Relaxed structures from a DFT study of TiSi2 (Fddd); C54 structure, axes b < a < c, in tension along [011]

They can include metastable forms, forms that only their symmetry keeps from distorting, and reference structures, such as a clean host or a free molecule. Many lattices were held, and may come from another functional.

The crystal (TiSi2), relaxed in r2SCAN with its tensile strain held at 1% and its other strains free:
{"group": "C2/c", "cell": {"a": 4.787, "b": 8.231, "c": 4.88, "beta": 118.66}, "sites": [["Si", "4e", 0, 0.0386, 0.75], ["Si", "4e", 0, 0.2862, 0.25], ["Ti", "4e", 0, 0.3764, 0.75]]}

The crystal (TiSi2), relaxed in r2SCAN with its tensile strain held at 2.5% and its other strains free:
{"group": "C2/c", "cell": {"a": 4.795, "b": 8.224, "c": 4.878, "beta": 117.69}, "sites": [["Si", "4e", 0, 0.0399, 0.75], ["Si", "4e", 0, 0.2844, 0.25], ["Ti", "4e", 0, 0.3781, 0.75]]}

The crystal (TiSi2), relaxed in r2SCAN with its tensile strain held at 5% and its other strains free:
{"group": "C2/c", "cell": {"a": 4.808, "b": 8.211, "c": 4.877, "beta": 116.08}, "sites": [["Si", "4e", 0, 0.0412, 0.75], ["Si", "4e", 0, 0.2818, 0.25], ["Ti", "4e", 0, 0.3805, 0.75]]}

The crystal (TiSi2), relaxed in r2SCAN with its tensile strain held at 7.5% and its other strains free:
{"group": "C2/c", "cell": {"a": 4.821, "b": 8.194, "c": 4.886, "beta": 114.53}, "sites": [["Si", "4e", 0, 0.0418, 0.75], ["Si", "4e", 0, 0.28, 0.25], ["Ti", "4e", 0, 0.3824, 0.75]]}

The crystal (TiSi2), relaxed in r2SCAN with its tensile strain held at 10% and its other strains free:
{"group": "C2/c", "cell": {"a": 4.836, "b": 8.178, "c": 4.899, "beta": 113.04}, "sites": [["Si", "4e", 0, 0.0422, 0.75], ["Si", "4e", 0, 0.2791, 0.25], ["Ti", "4e", 0, 0.3837, 0.75]]}

The crystal (TiSi2), relaxed in r2SCAN with its tensile strain held at 12.5% and its other strains free:
{"group": "C2/c", "cell": {"a": 4.842, "b": 8.155, "c": 4.917, "beta": 111.5}, "sites": [["Si", "4e", 0, 0.0429, 0.75], ["Si", "4e", 0, 0.2787, 0.25], ["Ti", "4e", 0, 0.3852, 0.75]]}

The crystal (TiSi2), relaxed in r2SCAN with its tensile strain held at 15% and its other strains free:
{"group": "C2/c", "cell": {"a": 4.845, "b": 8.128, "c": 4.944, "beta": 110.01}, "sites": [["Si", "4e", 0, 0.043, 0.75], ["Si", "4e", 0, 0.2787, 0.25], ["Ti", "4e", 0, 0.386, 0.75]]}

The crystal (TiSi2), relaxed in r2SCAN with its tensile strain held at 20% and its other strains free:
{"group": "C2/c", "cell": {"a": 4.84, "b": 8.056, "c": 5.02, "beta": 107.11}, "sites": [["Si", "4e", 0, 0.0424, 0.75], ["Si", "4e", 0, 0.2812, 0.25], ["Ti", "4e", 0, 0.386, 0.75]]}

The crystal (TiSi2), relaxed in r2SCAN with its tensile strain held at 17.5% and its other strains free:
{"group": "C2/c", "cell": {"a": 4.846, "b": 8.098, "c": 4.979, "beta": 108.57}, "sites": [["Si", "4e", 0, 0.0427, 0.75], ["Si", "4e", 0, 0.2798, 0.25], ["Ti", "4e", 0, 0.3861, 0.75]]}

The crystal (TiSi2), relaxed in PBEsol with its tensile strain held at 1% and its other strains free:
{"group": "C2/c", "cell": {"a": 4.769, "b": 8.181, "c": 4.868, "beta": 118.61}, "sites": [["Si", "4e", 0, 0.0399, 0.75], ["Si", "4e", 0, 0.2874, 0.25], ["Ti", "4e", 0, 0.3764, 0.75]]}

The crystal (TiSi2), relaxed in PBEsol with its tensile strain held at 2.5% and its other strains free:
{"group": "C2/c", "cell": {"a": 4.777, "b": 8.174, "c": 4.865, "beta": 117.63}, "sites": [["Si", "4e", 0, 0.0414, 0.75], ["Si", "4e", 0, 0.2854, 0.25], ["Ti", "4e", 0, 0.3782, 0.75]]}

The crystal (TiSi2), relaxed in PBEsol with its tensile strain held at 5% and its other strains free:
{"group": "C2/c", "cell": {"a": 4.789, "b": 8.16, "c": 4.863, "beta": 116.0}, "sites": [["Si", "4e", 0, 0.0432, 0.75], ["Si", "4e", 0, 0.2825, 0.25], ["Ti", "4e", 0, 0.3809, 0.75]]}

The crystal (TiSi2), relaxed in PBEsol with its tensile strain held at 7.5% and its other strains free:
{"group": "C2/c", "cell": {"a": 4.801, "b": 8.143, "c": 4.87, "beta": 114.43}, "sites": [["Si", "4e", 0, 0.0441, 0.75], ["Si", "4e", 0, 0.2806, 0.25], ["Ti", "4e", 0, 0.3827, 0.75]]}

The crystal (TiSi2), relaxed in PBEsol with its tensile strain held at 10% and its other strains free:
{"group": "C2/c", "cell": {"a": 4.817, "b": 8.126, "c": 4.881, "beta": 112.91}, "sites": [["Si", "4e", 0, 0.045, 0.75], ["Si", "4e", 0, 0.2795, 0.25], ["Ti", "4e", 0, 0.3841, 0.75]]}

The crystal (TiSi2), relaxed in PBEsol with its tensile strain held at 12.5% and its other strains free:
{"group": "C2/c", "cell": {"a": 4.822, "b": 8.104, "c": 4.896, "beta": 111.34}, "sites": [["Si", "4e", 0, 0.0458, 0.75], ["Si", "4e", 0, 0.2788, 0.25], ["Ti", "4e", 0, 0.3856, 0.75]]}

The crystal (TiSi2), relaxed in PBEsol with its tensile strain held at 15% and its other strains free:
{"group": "C2/c", "cell": {"a": 4.825, "b": 8.072, "c": 4.92, "beta": 109.82}, "sites": [["Si", "4e", 0, 0.0459, 0.75], ["Si", "4e", 0, 0.2787, 0.25], ["Ti", "4e", 0, 0.3865, 0.75]]}

The crystal (TiSi2), relaxed in PBEsol with its tensile strain held at 20% and its other strains free:
{"group": "C2/c", "cell": {"a": 4.822, "b": 8.007, "c": 4.987, "beta": 106.85}, "sites": [["Si", "4e", 0, 0.0463, 0.75], ["Si", "4e", 0, 0.2799, 0.25], ["Ti", "4e", 0, 0.3871, 0.75]]}

The crystal (TiSi2), relaxed in PBEsol with its tensile strain held at 17.5% and its other strains free:
{"group": "C2/c", "cell": {"a": 4.826, "b": 8.047, "c": 4.952, "beta": 108.35}, "sites": [["Si", "4e", 0, 0.0462, 0.75], ["Si", "4e", 0, 0.279, 0.25], ["Ti", "4e", 0, 0.3869, 0.75]]}

The crystal (TiSi2), relaxed in RPBE with its tensile strain held at 1% and its other strains free:
{"group": "C2/c", "cell": {"a": 4.839, "b": 8.314, "c": 4.93, "beta": 118.68}, "sites": [["Si", "4e", 0, 0.0386, 0.75], ["Si", "4e", 0, 0.2863, 0.25], ["Ti", "4e", 0, 0.3763, 0.75]]}

The crystal (TiSi2), relaxed in RPBE with its tensile strain held at 2.5% and its other strains free:
{"group": "C2/c", "cell": {"a": 4.848, "b": 8.306, "c": 4.928, "beta": 117.71}, "sites": [["Si", "4e", 0, 0.0399, 0.75], ["Si", "4e", 0, 0.2844, 0.25], ["Ti", "4e", 0, 0.3781, 0.75]]}

The crystal (TiSi2), relaxed in RPBE with its tensile strain held at 5% and its other strains free:
{"group": "C2/c", "cell": {"a": 4.861, "b": 8.292, "c": 4.927, "beta": 116.1}, "sites": [["Si", "4e", 0, 0.0414, 0.75], ["Si", "4e", 0, 0.2819, 0.25], ["Ti", "4e", 0, 0.3805, 0.75]]}

The crystal (TiSi2), relaxed in RPBE with its tensile strain held at 7.5% and its other strains free:
{"group": "C2/c", "cell": {"a": 4.873, "b": 8.273, "c": 4.936, "beta": 114.54}, "sites": [["Si", "4e", 0, 0.0421, 0.75], ["Si", "4e", 0, 0.2801, 0.25], ["Ti", "4e", 0, 0.3823, 0.75]]}

The crystal (TiSi2), relaxed in RPBE with its tensile strain held at 10% and its other strains free:
{"group": "C2/c", "cell": {"a": 4.888, "b": 8.254, "c": 4.949, "beta": 113.05}, "sites": [["Si", "4e", 0, 0.0424, 0.75], ["Si", "4e", 0, 0.2791, 0.25], ["Ti", "4e", 0, 0.3836, 0.75]]}

The crystal (TiSi2), relaxed in RPBE with its tensile strain held at 12.5% and its other strains free:
{"group": "C2/c", "cell": {"a": 4.895, "b": 8.229, "c": 4.967, "beta": 111.51}, "sites": [["Si", "4e", 0, 0.0431, 0.75], ["Si", "4e", 0, 0.2787, 0.25], ["Ti", "4e", 0, 0.385, 0.75]]}

The crystal (TiSi2), relaxed in RPBE with its tensile strain held at 15% and its other strains free:
{"group": "C2/c", "cell": {"a": 4.898, "b": 8.199, "c": 4.994, "beta": 110.02}, "sites": [["Si", "4e", 0, 0.0433, 0.75], ["Si", "4e", 0, 0.2787, 0.25], ["Ti", "4e", 0, 0.3858, 0.75]]}

The crystal (TiSi2), relaxed in RPBE with its tensile strain held at 20% and its other strains free:
{"group": "C2/c", "cell": {"a": 4.896, "b": 8.124, "c": 5.066, "beta": 107.11}, "sites": [["Si", "4e", 0, 0.043, 0.75], ["Si", "4e", 0, 0.2807, 0.25], ["Ti", "4e", 0, 0.386, 0.75]]}

The crystal (TiSi2), relaxed in RPBE with its tensile strain held at 17.5% and its other strains free:
{"group": "C2/c", "cell": {"a": 4.899, "b": 8.167, "c": 5.028, "beta": 108.56}, "sites": [["Si", "4e", 0, 0.0432, 0.75], ["Si", "4e", 0, 0.2796, 0.25], ["Ti", "4e", 0, 0.3859, 0.75]]}
